Relaxed structures from a DFT study of one Bi atom on free-standing monolayer 1T-PtSe2 with two Se vacancies, one in each face and as close as they can be

They can include metastable forms and reference structures, such as a clean host or a free molecule. Learned potentials proposed many of the starting structures, and made any amorphous part.

A slab (BiPt16Se30, net moment 1 μB), relaxed in r2SCAN+rVV10:
47
Lattice="14.737 0 0 -7.3685 12.7626 0 0 0 17" pbc="T T F"
Se 11.948 2.62 6.923
Se 4.68 2.705 6.91
Se -0.916 5.835 6.921
Se 10.129 5.851 6.942
Se 8.241 9.042 6.923
Se -2.775 9.055 6.92
Se 0.935 9.051 6.921
Se 0.865 2.574 7.049
Se 8.295 2.656 6.957
Se 2.764 5.852 6.956
Se 6.445 5.859 6.957
Se 4.644 9.114 6.987
Se -4.709 12.229 7.049
Se -0.921 12.234 6.956
Se 2.844 12.232 6.987
Pt -0.921 7.979 8.233
Pt 2.759 1.595 8.316
Pt 6.445 1.6 8.282
Pt 10.137 1.589 8.303
Pt 0.912 4.778 8.275
Pt 4.606 4.786 8.282
Pt 8.29 4.789 8.273
Pt 11.98 4.763 8.25
Pt 2.777 8 8.264
Pt 6.443 7.988 8.303
Pt 10.113 7.997 8.25
Pt -2.777 11.168 8.275
Pt 0.946 11.171 8.264
Pt 4.64 11.19 8.386
Pt 13.791 1.605 8.456
Pt 8.283 11.145 8.456
Se 4.605 0.521 9.621
Se 8.285 0.523 9.615
Se 2.752 3.731 9.621
Se 6.449 3.726 9.611
Se 10.139 3.728 9.598
Se -0.928 3.801 9.636
Se -2.754 6.921 9.571
Se 0.909 6.932 9.58
Se 4.593 6.917 9.615
Se 8.296 6.92 9.598
Se -4.543 10.062 9.636
Se -0.913 10.088 9.58
Se 2.728 10.086 9.613
Se 11.954 0.531 9.684
Se 6.435 10.091 9.684
Bi 0.902 0.523 10.09

A slab (BiPt16Se30, net moment 1 μB), relaxed in r2SCAN+rVV10:
47
Lattice="14.737 0 0 -7.3685 12.7626 0 0 0 17" pbc="T T F"
Pt -5.993 10.923 6.834
Se -4.273 12.554 6.947
Se 8.185 8.642 7.039
Se 4.715 2.754 7.278
Se -2.799 9.068 7.274
Se 0.905 9.06 7.325
Se -0.877 12.275 7.294
Se 0.817 2.614 7.38
Se 12.024 2.612 7.447
Se 8.338 2.673 7.362
Se -0.946 5.846 7.353
Se 2.743 5.849 7.371
Se 6.423 5.848 7.366
Se 10.153 5.821 7.367
Se 4.585 9.111 7.376
Se 2.842 12.25 7.413
Pt -2.765 11.236 8.549
Pt 2.77 1.665 8.551
Pt -0.956 8.002 8.634
Pt 10.082 8.004 8.601
Pt 6.453 1.625 8.65
Pt 10.165 1.603 8.741
Pt -2.755 4.78 8.719
Pt 0.885 4.778 8.679
Pt 4.579 4.793 8.711
Pt 8.29 4.794 8.687
Pt 2.734 8.002 8.674
Pt 6.405 7.971 8.671
Pt 0.912 11.185 8.664
Pt 13.817 1.564 8.808
Pt 4.558 11.172 8.806
Bi -6.747 11.841 9.122
Se 4.561 0.57 9.907
Se -0.981 10.135 9.939
Se 8.273 0.545 10.002
Se 2.699 3.666 9.995
Se 6.442 3.734 10.015
Se 0.874 6.941 10.002
Se 4.565 6.948 10.034
Se 8.277 6.942 9.973
Se -2.8 6.975 9.971
Se -4.536 10.154 9.967
Se 12.002 0.514 10.111
Se 10.124 3.742 10.05
Se -0.899 3.796 10.1
Se 2.643 10.059 10.053
Se 6.255 9.978 10.166

A slab (BiPt16Se30, net moment 1 μB), relaxed in r2SCAN+rVV10:
47
Lattice="14.737 0 0 -7.3685 12.7626 0 0 0 17" pbc="T T F"
Se 1.155 2.811 6.848
Se 4.74 2.69 7.045
Se -4.556 12.169 6.988
Se 2.806 5.805 7.052
Se 6.499 5.795 7.131
Se 8.301 8.941 7.059
Se -2.75 9.005 7.118
Se 0.922 9.022 7.108
Se 4.66 9.057 7.104
Se -0.9 12.211 7.132
Se 8.356 2.622 7.238
Se -0.958 5.829 7.18
Se 10.149 5.778 7.206
Se 2.791 12.223 7.24
Se 12.006 2.592 7.501
Bi -0.213 0.733 8.018
Pt 2.797 1.562 8.251
Pt -6.367 11.083 8.311
Pt 4.621 4.744 8.432
Pt 0.959 4.79 8.406
Pt 2.782 7.946 8.398
Pt 6.481 7.955 8.431
Pt -2.768 11.142 8.417
Pt 6.437 1.564 8.477
Pt 8.304 4.752 8.536
Pt -0.916 7.97 8.469
Pt 10.133 7.966 8.457
Pt 0.919 11.127 8.485
Pt -2.741 4.821 8.628
Pt 4.574 11.051 8.551
Pt 10.095 1.516 8.669
Se 4.494 0.513 9.703
Se 2.763 3.62 9.689
Se 0.961 6.89 9.745
Se 4.615 6.893 9.739
Se 6.546 10.129 9.71
Se 6.427 3.689 9.816
Se 8.295 6.914 9.806
Se -2.772 6.988 9.833
Se -4.542 10.083 9.794
Se -0.937 10.081 9.801
Se 8.194 0.455 9.869
Pt 13.17 1.944 9.889
Se 2.637 9.967 9.851
Se 10.114 3.723 9.959
Se -0.783 4.16 10.101
Se 11.645 0.143 10.152
